Relaxed point defects in NOFSr2Ca (Imm2)

Each is one defect in a periodic cell, named by the atoms that it adds and removes. Nearby atoms may have rearranged, and its site needn't be the most stable one. Unless it was free, the lattice is the bulk crystal's, which may come from another functional.

F in place of one Ca atom (Ca8F10N9O9Sr18, charge -2, atomic moments summing to 0.7 μB), relaxed in r2SCAN:
54
Lattice="-10.7818 0 0 0 0 -10.8888 -5.3909 -7.7867 -5.4444" pbc="T T T"
Ca -14.387 -7.739 -14.756
Ca -7.177 -7.737 -14.756
O -12.572 -7.751 -12.947
O -8.981 -7.753 -12.945
O -5.386 -7.751 -12.916
Sr -12.549 -5.177 -12.755
Sr -9.01 -5.18 -12.756
Sr -5.388 -5.175 -12.732
Sr -10.779 -2.561 -11.19
Sr -14.403 -7.767 -11.113
Sr -7.155 -7.766 -11.114
N -14.226 -5.163 -11.094
N -7.332 -5.162 -11.095
Sr -7.167 -2.583 -11.142
Sr -3.612 -2.585 -11.139
N -10.779 -5.174 -10.928
N -10.779 -0.022 -10.872
Ca -5.392 -0.007 -9.286
F -12.566 -7.773 -9.227
F -8.99 -7.772 -9.228
Ca -12.58 -5.146 -9.242
Ca -8.977 -5.145 -9.241
F -8.994 -2.558 -9.243
F -1.783 -2.559 -9.244
F -5.388 -2.313 -9.23
F -5.388 -6.312 -8.097
O -10.779 -5.183 -7.526
Sr -14.418 -7.7 -7.369
Sr -7.141 -7.699 -7.368
O -13.971 -5.022 -7.393
O -7.585 -5.023 -7.392
Sr -10.779 -7.759 -7.272
Sr -10.779 -2.58 -7.272
Sr -7.202 -2.609 -7.315
Sr -3.573 -2.609 -7.314
Sr -5.388 -5.201 -6.051
Sr -12.509 -5.181 -5.663
Sr -9.05 -5.183 -5.663
Sr -5.388 -0.006 -5.732
N -8.972 -2.582 -5.492
N -5.39 -2.591 -5.505
N -1.806 -2.583 -5.491
F -10.779 -0.482 -4.009
Ca -10.781 -2.644 -3.853
Ca -7.184 -2.625 -3.877
Ca -3.597 -2.625 -3.876
F -7.184 -5.168 -3.783
F -3.596 -5.166 -3.784
F -10.779 -5.159 -3.72
O -8.969 -2.575 -2.066
O -5.387 -2.585 -2.058
O -1.807 -2.574 -2.064
N -7.187 -0.001 -0.043
N -3.589 0.001 -0.042

O in place of one F atom (Ca9F8N9O10Sr18, charge -1), loosely relaxed in r2SCAN:
54
Lattice="-10.7818 0 0 0 0 -10.8888 -5.3909 -7.7867 -5.4444" pbc="T T T"
O -16.169 -7.786 -12.95
O -12.562 -7.785 -12.943
Sr -12.57 -5.197 -12.723
Sr -8.987 -5.2 -12.724
Sr -5.389 -5.195 -12.706
Sr -10.779 -2.596 -11.162
Sr -7.178 -2.593 -11.144
Sr -3.597 -2.595 -11.144
N -14.352 -5.172 -10.94
N -10.779 -5.187 -10.916
N -7.209 -5.172 -10.94
Ca -5.39 -5.357 -9.278
Ca -12.579 -5.182 -9.281
Ca -8.982 -5.182 -9.28
Ca -8.981 -0.001 -9.281
Ca -5.391 -0.001 -9.272
Ca -1.799 0.001 -9.282
F -12.549 -7.778 -9.215
F -9.009 -7.785 -9.216
F -12.571 -2.596 -9.215
F -8.988 -2.599 -9.214
F -5.387 -2.509 -9.212
O -14.358 -5.178 -7.491
O -10.777 -5.188 -7.499
O -7.197 -5.174 -7.49
O -3.601 -0.002 -7.501
Sr -7.152 -7.786 -7.318
Sr -10.78 -2.593 -7.26
Sr -7.179 -2.588 -7.279
Sr -3.596 -2.591 -7.279
Sr -12.57 -5.197 -5.702
Sr -8.989 -5.2 -5.701
Sr -5.387 -5.199 -5.721
Sr -5.387 -0.005 -5.717
Sr -1.757 -0.001 -5.651
Sr -9.02 -0.004 -5.65
N -8.96 -2.618 -5.494
N -5.388 -2.601 -5.471
N -1.816 -2.614 -5.493
F -10.783 -5.286 -3.771
F -7.181 -5.183 -3.771
F -3.598 -5.186 -3.77
Ca -7.189 -2.606 -3.836
Ca -3.591 -2.605 -3.835
Ca -10.781 -2.432 -3.834
O -10.78 -0.001 -3.772
O -5.387 -2.596 -2.054
O -8.967 -2.608 -2.045
O -1.805 -2.608 -2.045
Sr -9.016 -0.001 -1.874
Sr -5.387 0 -1.82
N -10.78 -0.001 -0.009
N -7.181 0 -0.031
N -3.596 -0.001 -0.03

O in place of one N atom (Ca9F9N8O10Sr18, charge +1), relaxed in r2SCAN:
54
Lattice="-10.7818 0 0 0 0 -10.8888 -5.3909 -7.7867 -5.4444" pbc="T T T"
Sr -12.581 -5.184 -12.724
Sr -8.981 -5.185 -12.724
Sr -5.39 -5.19 -12.712
Sr -7.181 -2.606 -11.152
Sr -3.6 -2.606 -11.152
Sr -10.782 -2.622 -11.145
N -14.369 -5.197 -10.918
N -10.781 -5.174 -10.928
N -7.194 -5.198 -10.919
Ca -12.578 -5.211 -9.281
Ca -8.987 -5.21 -9.28
Ca -5.393 -5.196 -9.279
Ca -5.392 -0.001 -9.284
F -5.389 -2.581 -9.219
F -9.005 -2.528 -9.231
F -1.776 -2.524 -9.231
Ca -8.939 -0.004 -9.245
Ca -1.844 -0.003 -9.246
O -10.781 -0.002 -7.562
O -14.393 -5.221 -7.476
O -10.779 -5.196 -7.506
O -7.164 -5.221 -7.475
O -7.197 -0.001 -7.524
O -3.581 -0.001 -7.523
Sr -10.78 -2.603 -7.269
Sr -7.189 -2.607 -7.278
Sr -3.59 -2.607 -7.278
Sr -12.569 -5.192 -5.707
Sr -8.991 -5.192 -5.708
Sr -5.389 -5.175 -5.7
Sr -8.993 -0.007 -5.717
Sr -5.39 -0.007 -5.727
Sr -1.787 -0.007 -5.716
N -8.98 -2.597 -5.474
N -5.39 -2.622 -5.484
N -1.802 -2.598 -5.475
F -14.397 -5.27 -3.788
F -7.168 -5.262 -3.788
F -10.782 -5.217 -3.775
Ca -10.784 -2.594 -3.836
Ca -7.189 -2.582 -3.837
Ca -3.596 -2.581 -3.837
F -10.781 -0.007 -3.755
F -7.202 -0.001 -3.76
F -3.58 -0.004 -3.759
O -5.388 -2.593 -2.062
O -12.556 -2.568 -2.031
O -9.003 -2.569 -2.032
Sr -8.978 -0.003 -1.841
Sr -5.39 -0.002 -1.83
Sr -1.801 -0.002 -1.841
O -10.781 -0.002 -0.047
N -7.229 -0.003 -0.04
N -3.551 -0.003 -0.04

O in place of one Sr atom (Ca9F9N9O10Sr17, charge -2), loosely relaxed in r2SCAN:
54
Lattice="-10.7818 0 0 0 0 -10.8888 -5.3909 -7.7867 -5.4444" pbc="T T T"
Ca -10.793 -7.746 -14.752
Ca -14.433 -7.673 -14.741
Ca -7.158 -7.672 -14.738
O -12.603 -7.761 -12.993
O -8.981 -7.761 -12.991
O -5.402 -7.76 -12.963
Sr -5.4 -5.154 -12.822
Sr -12.588 -5.18 -12.732
Sr -8.996 -5.181 -12.733
Sr -14.374 -7.781 -11.182
Sr -10.797 -7.755 -11.199
Sr -7.213 -7.784 -11.181
Sr -10.794 -2.73 -11.19
Sr -7.24 -2.561 -11.181
Sr -3.566 -2.559 -11.185
N -7.189 -5.175 -11.006
N -3.614 -5.174 -11.006
N -10.788 -5.224 -10.929
N -10.795 -0.508 -10.834
Ca -12.609 -5.18 -9.304
Ca -8.978 -5.179 -9.299
Ca -5.405 -5.157 -9.296
F -12.675 -7.732 -9.176
F -8.912 -7.725 -9.179
F -5.402 -7.74 -9.208
F -8.939 -2.672 -9.206
F -1.865 -2.681 -9.213
F -5.401 -2.56 -9.239
O -14.246 -5.164 -7.705
O -7.333 -5.163 -7.706
O -10.788 -5.172 -7.488
Sr -10.789 -7.726 -7.308
Sr -10.794 -2.605 -7.322
Sr -14.494 -7.622 -7.172
Sr -7.097 -7.625 -7.173
Sr -7.127 -2.689 -7.223
Sr -3.675 -2.693 -7.224
Sr -12.696 -5.157 -5.736
Sr -8.882 -5.155 -5.735
N -12.607 -7.744 -5.503
N -8.979 -7.743 -5.5
N -9.003 -2.57 -5.511
N -1.802 -2.573 -5.51
N -5.399 -2.357 -5.429
O -5.406 -6.825 -5.25
Ca -10.794 -2.579 -3.858
Ca -7.172 -2.6 -3.855
Ca -3.636 -2.602 -3.851
F -10.794 -5.179 -3.801
F -14.225 -5.087 -3.667
F -7.356 -5.087 -3.666
O -9.006 -2.577 -2.086
O -1.794 -2.578 -2.087
O -5.404 -2.548 -2.04

O in place of one Sr atom (Ca9F9N9O10Sr17, charge -4), loosely relaxed in r2SCAN:
54
Lattice="-10.7818 0 0 0 0 -10.8888 -5.3909 -7.7867 -5.4444" pbc="T T T"
O -14.794 -6.222 -13.771
O -9.1 -7.776 -12.938
Sr -12.87 -5.165 -12.862
Sr -8.973 -5.194 -12.687
Sr -14.75 -7.355 -11.661
Sr -7.115 -2.714 -11.259
Sr -10.92 -7.733 -11.174
Sr -7.255 -7.72 -11.246
Sr -3.682 -2.681 -11.222
Sr -10.842 -2.64 -11.188
N -10.811 -5.19 -10.921
N -3.633 -0.03 -10.885
N -7.326 -5.167 -10.777
N -3.551 -5.109 -10.652
Ca -12.589 -5.194 -9.262
Ca -5.476 -5.182 -9.287
Ca -8.965 -0.253 -9.289
F -9.027 -7.705 -9.199
F -5.472 -7.721 -9.215
Ca -9.025 -5.175 -9.248
F -9.001 -2.68 -9.213
F -1.844 -2.657 -9.236
F -5.425 -2.616 -9.199
Ca -1.815 -0.058 -9.247
Ca -5.417 -0.046 -9.232
F -12.529 -7.766 -9.134
O -0.388 -0.451 -7.583
O -10.753 -5.229 -7.465
O -7.316 -5.192 -7.49
O -7.128 -0.168 -7.517
Sr -14.399 -7.694 -7.257
O -14.28 -5.189 -7.296
Sr -10.783 -7.744 -7.238
Sr -7.181 -7.683 -7.198
Sr -10.815 -2.69 -7.23
Sr -7.182 -2.674 -7.171
Sr -3.617 -2.68 -7.18
Sr -12.477 -5.222 -5.687
Sr -8.933 -5.199 -5.654
N -1.747 -2.409 -5.493
N -9.004 -2.649 -5.44
N -5.411 -2.544 -5.41
Sr -5.107 -5.29 -4.858
F -3.041 -4.332 -4.044
Ca -10.802 -2.444 -3.868
F -7.339 -5.268 -3.771
Ca -7.21 -2.474 -3.809
Ca -3.616 -2.309 -3.804
F -10.794 -5.266 -3.728
O -5.408 -2.346 -2.118
O -8.99 -2.581 -2.042
O -1.818 -2.489 -2.027
N -10.802 -0.058 -0.068
N -7.188 -0.029 -0.053

O in place of one Ca atom (Ca8F9N9O10Sr18, charge -2), loosely relaxed in r2SCAN:
54
Lattice="-10.7818 0 0 0 0 -10.8888 -5.3909 -7.7867 -5.4444" pbc="T T T"
Ca -14.362 -7.766 -14.703
Ca -7.178 -7.755 -14.717
O -16.162 -7.783 -12.911
Sr -12.523 -5.201 -12.752
Sr -9.094 -5.19 -12.818
Sr -5.377 -5.217 -12.525
N -7.549 -5.235 -11.234
Sr -10.77 -2.598 -11.154
Sr -7.174 -7.756 -11.112
Sr -14.416 -7.717 -11.058
N -14.118 -5.172 -11.067
Sr -7.147 -2.655 -11.087
Sr -3.575 -2.654 -11.101
N -10.764 -5.191 -10.894
N -7.179 -0.061 -10.916
O -6.478 -5.533 -10.296
Ca -12.594 -5.193 -9.291
Ca -8.939 -5.232 -9.282
Ca -5.372 -0.047 -9.267
F -8.972 -7.742 -9.211
F -12.555 -2.575 -9.19
F -8.949 -2.637 -9.201
F -5.386 -2.356 -9.194
O -10.753 -5.202 -7.49
O -7.192 -0.024 -7.491
O -3.621 -0.043 -7.527
Sr -14.37 -7.751 -7.276
Sr -7.151 -7.709 -7.302
O -14.172 -5.205 -7.328
O -7.367 -5.163 -7.294
Sr -3.597 -2.664 -7.285
Sr -7.171 -2.642 -7.258
Sr -10.764 -2.591 -7.246
Sr -5.381 -5.194 -5.81
Sr -12.518 -5.21 -5.678
Sr -9.019 -5.2 -5.663
Sr -5.39 -0.005 -5.718
N -16.157 -7.785 -5.456
N -12.576 -2.605 -5.467
N -8.972 -2.584 -5.454
N -5.37 -2.595 -5.439
F -10.783 -5.22 -3.797
F -7.156 -5.194 -3.783
F -3.618 -5.205 -3.752
Ca -3.579 -2.654 -3.813
Ca -10.778 -2.573 -3.821
Ca -7.182 -2.634 -3.81
F -10.737 -0.299 -3.704
F -7.172 -0.016 -3.75
O -12.555 -2.567 -2.06
O -8.962 -2.587 -2.035
O -5.383 -2.629 -1.99
Sr -5.369 -0.024 -1.808
N -3.576 -0.014 -0.032

O in place of one Ca atom (Ca8F9N9O10Sr18, charge -4), relaxed in r2SCAN:
54
Lattice="-10.7818 0 0 0 0 -10.8888 -5.3909 -7.7867 -5.4444" pbc="T T T"
Ca -10.779 -7.724 -14.752
Ca -14.378 -7.621 -14.744
Ca -7.185 -7.618 -14.744
O -12.535 -7.734 -13.008
O -9.021 -7.732 -13.006
O -5.387 -7.714 -12.962
Sr -12.549 -5.097 -12.785
Sr -9.009 -5.096 -12.787
Sr -5.387 -5.139 -12.586
Sr -10.78 -7.703 -11.223
Sr -7.142 -2.58 -11.158
Sr -3.638 -2.584 -11.158
Sr -14.429 -7.646 -11.085
Sr -7.126 -7.645 -11.087
N -14.175 -5.109 -11.09
N -7.385 -5.104 -11.092
Sr -10.785 -2.57 -11.006
N -10.778 -5.093 -10.926
Ca -12.643 -5.14 -9.317
Ca -8.917 -5.139 -9.315
F -12.538 -7.675 -9.238
F -9.018 -7.677 -9.242
F -8.988 -2.534 -9.224
F -1.792 -2.534 -9.222
F -5.389 -2.272 -9.211
O -10.78 -5.123 -7.517
Sr -14.437 -7.687 -7.396
Sr -7.121 -7.681 -7.397
O -14.174 -5.103 -7.402
O -7.384 -5.106 -7.404
Sr -10.777 -7.739 -7.289
Sr -3.595 -2.551 -7.328
Sr -10.778 -2.498 -7.266
Sr -7.18 -2.549 -7.327
Sr -5.389 -5.115 -5.899
Sr -12.535 -5.131 -5.717
Sr -9.02 -5.134 -5.718
N -8.948 -2.562 -5.559
N -1.831 -2.559 -5.558
N -12.573 -7.729 -5.517
N -8.984 -7.73 -5.517
N -5.388 -2.506 -5.535
N -5.389 -7.525 -5.336
O -10.779 -0.081 -4.067
Ca -7.163 -2.593 -3.86
Ca -3.612 -2.59 -3.858
Ca -10.778 -2.351 -3.943
F -10.78 -5.23 -3.829
F -7.173 -5.112 -3.826
F -3.602 -5.113 -3.828
O -8.63 -2.679 -2.118
O -2.149 -2.685 -2.115
O -5.39 -2.534 -2.087
F -10.782 -1.423 -1.991

O in place of one Ca atom (Ca8F9N9O10Sr18, charge -1, atomic moments summing to 0.7 μB), loosely relaxed in r2SCAN:
54
Lattice="-10.7818 0 0 0 0 -10.8888 -5.3909 -7.7867 -5.4444" pbc="T T T"
Ca -14.365 -7.77 -14.711
Ca -7.183 -7.752 -14.715
O -16.157 -7.786 -12.918
O -12.597 -7.786 -12.911
Sr -9.087 -5.197 -12.802
Sr -12.546 -5.202 -12.737
Sr -5.396 -5.215 -12.677
N -7.482 -5.224 -11.243
Sr -7.13 -7.736 -11.087
Sr -7.119 -2.671 -11.078
Sr -10.762 -2.6 -11.149
Sr -3.589 -2.593 -11.092
N -14.16 -5.194 -11.043
N -10.811 -5.2 -10.889
N -7.175 -0.059 -10.903
O -6.339 -5.402 -10.393
Ca -5.384 -0.037 -9.253
F -12.565 -7.785 -9.199
F -8.962 -7.729 -9.209
Ca -12.533 -5.198 -9.196
Ca -8.968 -5.21 -9.246
F -8.957 -2.673 -9.207
F -12.56 -2.605 -9.194
F -5.37 -2.352 -9.182
O -10.769 -5.204 -7.502
O -3.604 -0.026 -7.504
O -14.145 -5.203 -7.376
Sr -14.358 -7.775 -7.271
Sr -7.157 -7.724 -7.288
O -7.415 -5.181 -7.341
Sr -7.172 -2.646 -7.267
Sr -3.586 -2.631 -7.276
Sr -10.775 -2.596 -7.24
Sr -5.384 -5.204 -5.872
Sr -12.54 -5.206 -5.662
Sr -9.029 -5.201 -5.656
Sr -5.38 -0.025 -5.708
Sr -9.024 -0.007 -5.627
N -16.161 -7.784 -5.459
N -12.573 -2.593 -5.459
N -8.977 -2.583 -5.456
N -5.381 -2.619 -5.449
F -7.162 -5.199 -3.781
Ca -10.785 -2.586 -3.812
Ca -7.185 -2.642 -3.812
Ca -3.583 -2.637 -3.824
F -10.828 -5.21 -3.743
F -3.611 -5.205 -3.748
F -10.744 -0.293 -3.705
O -8.967 -2.598 -2.034
O -5.369 -2.632 -2.002
O -1.802 -2.603 -2.028
Sr -5.384 -0.025 -1.802
N -3.586 -0.025 -0.028

O in place of one Ca atom (Ca8F9N9O10Sr18, charge -3, atomic moments summing to 0.7 μB), relaxed in r2SCAN:
54
Lattice="-10.7818 0 0 0 0 -10.8888 -5.3909 -7.7867 -5.4444" pbc="T T T"
Ca -7.184 -7.63 -14.758
Ca -10.778 -7.714 -14.749
Ca -14.375 -7.625 -14.748
O -12.542 -7.718 -12.998
O -9.012 -7.706 -12.995
O -5.396 -7.704 -12.965
Sr -12.543 -5.106 -12.775
Sr -9.005 -5.123 -12.777
Sr -5.357 -5.126 -12.722
Sr -10.787 -7.721 -11.214
Sr -3.642 -2.556 -11.151
Sr -14.444 -7.663 -11.085
Sr -7.136 -7.712 -11.1
N -14.224 -5.104 -11.105
N -7.345 -5.11 -11.067
Sr -7.123 -2.515 -11.149
Sr -10.785 -2.562 -11.014
N -10.752 -5.098 -10.915
Ca -12.636 -5.136 -9.283
F -12.544 -7.655 -9.241
F -9.017 -7.656 -9.243
Ca -8.986 -5.141 -9.24
F -8.984 -2.561 -9.236
F -1.793 -2.556 -9.229
F -5.395 -2.27 -9.204
O -10.779 -5.121 -7.539
Sr -14.442 -7.675 -7.403
Sr -7.109 -7.691 -7.401
O -14.154 -5.1 -7.418
O -7.407 -5.105 -7.437
Sr -10.776 -7.736 -7.291
Sr -3.592 -2.55 -7.334
Sr -10.775 -2.497 -7.279
Sr -7.194 -2.541 -7.328
Sr -5.392 -5.117 -5.934
Sr -12.533 -5.129 -5.708
Sr -9.012 -5.132 -5.707
N -8.956 -2.563 -5.552
N -1.824 -2.555 -5.562
N -12.571 -7.726 -5.518
N -8.99 -7.721 -5.517
N -5.393 -2.516 -5.539
N -5.384 -7.521 -5.342
O -10.803 -0.073 -4.067
Ca -7.165 -2.585 -3.862
Ca -3.612 -2.58 -3.867
Ca -10.781 -2.371 -3.938
F -10.756 -5.196 -3.781
F -7.182 -5.117 -3.804
F -3.593 -5.112 -3.813
O -8.615 -2.733 -2.079
O -2.146 -2.705 -2.103
O -5.39 -2.532 -2.087
F -10.762 -1.431 -2

O in place of one Ca atom (Ca8F9N9O10Sr18, charge +1, atomic moments summing to 0.7 μB), loosely relaxed in r2SCAN:
54
Lattice="-10.7818 0 0 0 0 -10.8888 -5.3909 -7.7867 -5.4444" pbc="T T T"
Ca -14.351 -7.762 -14.68
Ca -7.167 -7.753 -14.67
O -12.578 -7.78 -12.924
O -8.944 -7.764 -12.906
O -5.38 -7.762 -12.897
Sr -9.041 -5.196 -12.753
Sr -12.503 -5.193 -12.739
Sr -5.329 -5.191 -12.736
N -14.138 -5.195 -11.073
N -7.331 -5.196 -11.092
Sr -10.771 -2.593 -11.142
Sr -7.156 -2.556 -11.099
Sr -3.605 -2.596 -11.085
N -10.743 -5.195 -10.878
N -7.165 -0.043 -10.908
N -3.574 -0.012 -10.894
O -6.193 -5.182 -10.38
F -8.952 -7.725 -9.209
Ca -12.548 -5.192 -9.2
Ca -9.059 -5.192 -9.152
F -8.953 -2.66 -9.209
F -12.553 -2.596 -9.195
F -5.374 -2.327 -9.182
Ca -5.378 -0.024 -9.211
O -10.767 -5.192 -7.494
O -14.141 -5.191 -7.377
O -7.428 -5.194 -7.363
Sr -14.369 -7.727 -7.31
Sr -7.162 -7.735 -7.307
Sr -7.165 -2.652 -7.312
Sr -3.592 -2.66 -7.316
Sr -10.758 -2.595 -7.276
Sr -5.384 -5.203 -5.875
Sr -12.528 -5.195 -5.663
Sr -1.765 -0.053 -5.656
Sr -5.378 -0.015 -5.699
Sr -9.008 -5.198 -5.631
Sr -8.996 -0.013 -5.638
N -1.776 -2.557 -5.463
N -16.154 -7.774 -5.449
N -8.962 -2.591 -5.448
N -5.372 -2.621 -5.449
Ca -10.774 -2.579 -3.77
Ca -7.168 -2.637 -3.775
Ca -3.574 -2.626 -3.787
F -7.16 -0.002 -3.752
F -14.36 -5.194 -3.747
F -10.766 -5.183 -3.708
F -7.155 -5.198 -3.743
F -10.765 -0.269 -3.74
O -12.577 -2.604 -2.033
O -8.944 -2.62 -2.013
O -5.381 -2.621 -2.003
Sr -5.365 -0.005 -1.829

N in place of one F atom (Ca9F8N10O9Sr18, charge -2), relaxed in r2SCAN:
54
Lattice="-10.7818 0 0 0 0 -10.8888 -5.3909 -7.7867 -5.4444" pbc="T T T"
Ca -14.376 -7.786 -14.719
Ca -10.781 -7.785 -14.713
O -16.168 -7.785 -12.963
O -12.537 -7.784 -12.953
Sr -12.571 -5.199 -12.726
Sr -8.987 -5.201 -12.726
Sr -5.388 -5.204 -12.692
Sr -10.78 -2.589 -11.184
Sr -7.177 -2.592 -11.146
Sr -3.6 -2.594 -11.145
N -14.33 -5.142 -10.96
N -7.23 -5.142 -10.96
N -10.778 -5.186 -10.914
N -10.779 -0.002 -10.863
Ca -5.39 -5.392 -9.27
Ca -12.585 -5.175 -9.286
Ca -8.977 -5.173 -9.285
Ca -1.796 0.001 -9.275
F -12.516 -7.774 -9.21
F -9.042 -7.785 -9.21
F -12.566 -2.596 -9.217
F -8.995 -2.599 -9.216
F -5.386 -2.481 -9.214
O -14.332 -5.15 -7.479
O -10.777 -5.188 -7.504
O -7.222 -5.148 -7.477
O -3.626 0 -7.512
Sr -7.176 -2.585 -7.284
Sr -3.598 -2.587 -7.282
Sr -10.78 -2.582 -7.247
Sr -12.565 -5.203 -5.701
Sr -8.994 -5.206 -5.702
Sr -5.386 -5.212 -5.744
Sr -5.387 -0.006 -5.719
Sr -9.024 -0.005 -5.62
Sr -1.752 -0.003 -5.62
N -8.935 -2.651 -5.515
N -5.389 -2.605 -5.467
N -1.84 -2.648 -5.514
F -10.782 -5.307 -3.77
F -7.174 -5.182 -3.773
F -3.604 -5.184 -3.773
Ca -7.193 -2.615 -3.839
Ca -3.586 -2.612 -3.839
Ca -10.779 -2.395 -3.828
N -10.78 0.001 -3.774
O -5.387 -2.594 -2.058
O -8.945 -2.633 -2.033
O -1.83 -2.633 -2.034
Sr -9.03 -0.002 -1.899
Sr -1.746 0 -1.898
Sr -5.388 0 -1.803
N -7.174 -0.002 -0.015
N -3.603 -0.003 -0.015

N in place of one O atom (Ca9F9N10O8Sr18, charge -1), relaxed in r2SCAN:
54
Lattice="-10.7818 0 0 0 0 -10.8888 -5.3909 -7.7867 -5.4444" pbc="T T T"
Ca -14.426 -7.783 -14.71
Ca -10.783 -7.781 -14.722
Ca -7.14 -7.785 -14.708
N -5.389 -7.781 -12.972
O -12.528 -7.784 -12.944
O -9.03 -7.784 -12.945
Sr -12.588 -5.2 -12.718
Sr -8.977 -5.2 -12.717
Sr -5.39 -5.206 -12.719
Sr -10.782 -2.596 -11.154
Sr -7.185 -2.595 -11.158
Sr -3.596 -2.594 -11.158
N -10.783 -5.188 -10.934
N -7.204 -5.165 -10.901
N -3.58 -5.165 -10.9
Ca -12.579 -5.181 -9.28
Ca -8.99 -5.179 -9.28
Ca -5.393 -5.188 -9.283
F -12.556 -7.782 -9.204
F -9.007 -7.786 -9.205
F -12.589 -2.652 -9.232
F -8.977 -2.653 -9.233
F -5.391 -2.6 -9.214
O -10.78 -5.212 -7.505
O -7.186 -5.183 -7.495
O -3.59 -5.182 -7.495
Sr -10.781 -7.784 -7.27
Sr -10.781 -2.573 -7.274
Sr -7.196 -2.585 -7.273
Sr -3.583 -2.584 -7.273
Sr -12.574 -5.197 -5.713
Sr -8.987 -5.199 -5.713
Sr -5.39 -5.195 -5.713
Sr -8.991 -0.005 -5.73
Sr -5.39 -0.001 -5.703
Sr -1.79 -0.004 -5.731
N -12.595 -2.624 -5.456
N -8.969 -2.626 -5.456
N -5.391 -2.599 -5.488
F -10.782 -5.189 -3.77
F -7.196 -5.128 -3.787
F -3.585 -5.13 -3.788
Ca -10.784 -2.587 -3.84
Ca -7.187 -2.6 -3.833
Ca -3.597 -2.601 -3.833
F -0.002 -0.004 -3.765
O -12.577 -2.599 -2.05
O -5.389 -2.568 -2.06
O -8.984 -2.599 -2.05
Sr -8.975 0.001 -1.839
Sr -1.806 0 -1.838
N 0 0 -0.107
N -7.183 -0.001 -0.042
N -3.6 -0.001 -0.043

N in place of one Sr atom (Ca9F9N10O9Sr17, charge +1), relaxed in r2SCAN:
54
Lattice="-10.7818 0 0 0 0 -10.8888 -5.3909 -7.7867 -5.4444" pbc="T T T"
Ca -14.41 -7.755 -14.733
Ca -7.15 -7.764 -14.733
O -12.611 -7.719 -12.923
O -8.919 -7.719 -12.923
Sr -12.626 -5.195 -12.813
Sr -8.894 -5.188 -12.79
Sr -7.056 -2.565 -11.282
Sr -3.776 -2.624 -11.293
N -5.533 -4.661 -11.242
Sr -10.786 -2.611 -11.168
N -4.388 -5.286 -11.019
N -10.775 -5.201 -10.963
N -6.723 -5.189 -10.895
F -12.657 -7.568 -9.326
F -8.884 -7.591 -9.322
Ca -8.996 -5.183 -9.251
F -12.647 -2.816 -9.318
F -8.905 -2.774 -9.313
Ca -5.38 -0.015 -9.299
Ca -12.416 -5.189 -9.197
F -5.381 -2.57 -9.181
Ca -5.397 -5.356 -8.878
O -14.299 -5.216 -7.584
O -10.743 -5.178 -7.615
O -10.769 -0.289 -7.623
O -7.236 -5.216 -7.541
Sr -10.765 -7.695 -7.305
Sr -10.757 -2.663 -7.313
Sr -7.181 -2.575 -7.304
Sr -3.568 -2.579 -7.307
Sr -9.066 -0.047 -5.808
Sr -1.671 -0.048 -5.811
Sr -12.572 -5.196 -5.717
Sr -8.976 -5.202 -5.716
Sr -5.371 -0.006 -5.727
N -5.378 -2.641 -5.572
N -12.553 -7.785 -5.482
N -5.384 -7.776 -5.544
Sr -5.386 -5.208 -5.531
N -12.547 -2.589 -5.497
N -8.985 -2.585 -5.497
F -14.254 -5.192 -3.875
F -7.293 -5.199 -3.872
Ca -10.762 -2.595 -3.859
Ca -7.128 -2.625 -3.861
Ca -3.629 -2.623 -3.865
F -10.773 -5.184 -3.711
F -10.774 -0.052 -3.713
O -5.386 -2.225 -2.289
O -12.634 -2.688 -2.036
O -8.941 -2.665 -2.05
Sr -8.944 -0.059 -1.826
Sr -1.829 -0.083 -1.819
N -3.606 -0.043 -0.038

N in place of one Sr atom (Ca9F9N10O9Sr17, charge +3), loosely relaxed in r2SCAN:
54
Lattice="-10.7818 0 0 0 0 -10.8888 -5.3909 -7.7867 -5.4444" pbc="T T T"
Ca -14.428 -7.704 -14.692
Ca -10.78 -7.721 -14.73
Ca -7.132 -7.706 -14.687
O -12.605 -7.72 -12.925
O -8.959 -7.725 -12.925
Sr -12.584 -5.189 -12.831
Sr -8.975 -5.189 -12.829
N -6.581 -5.201 -11.365
N -5.396 -5.194 -11.446
N -4.212 -5.184 -11.391
Sr -7.15 -2.453 -11.208
Sr -3.622 -2.451 -11.21
Sr -10.774 -2.592 -11.142
N -10.78 -5.195 -10.94
F -12.656 -7.563 -9.287
F -8.904 -7.564 -9.288
F -5.387 -7.491 -9.312
F -5.386 -2.898 -9.313
F -12.658 -2.829 -9.288
F -8.9 -2.826 -9.287
Ca -12.399 -5.194 -9.155
Ca -9.153 -5.192 -9.157
Ca -5.386 -5.193 -8.842
O -14.326 -5.191 -7.632
O -10.777 -5.19 -7.565
O -7.227 -5.19 -7.629
O -10.78 -0.233 -7.521
Sr -10.778 -7.747 -7.303
Sr -10.777 -2.632 -7.306
Sr -7.184 -2.571 -7.272
Sr -3.587 -2.574 -7.274
Sr -9.014 -0.145 -5.766
Sr -1.768 -0.146 -5.766
Sr -12.599 -5.193 -5.719
Sr -8.958 -5.19 -5.721
Sr -5.393 -0.009 -5.708
N -5.392 -7.752 -5.516
Sr -5.385 -5.194 -5.484
N -12.563 -2.595 -5.475
N -8.993 -2.595 -5.476
N -5.385 -2.635 -5.513
F -14.258 -5.189 -3.844
F -7.299 -5.192 -3.844
Ca -10.78 -2.656 -3.841
Ca -7.138 -2.667 -3.803
Ca -3.639 -2.67 -3.798
F -10.779 -5.19 -3.725
O -5.388 -2.364 -2.08
O -12.596 -2.656 -2.032
O -8.955 -2.656 -2.033
Sr -8.98 -0.022 -1.829
Sr -1.795 -0.024 -1.834
N -7.178 -0.005 -0.028
N -3.6 -0.004 -0.03
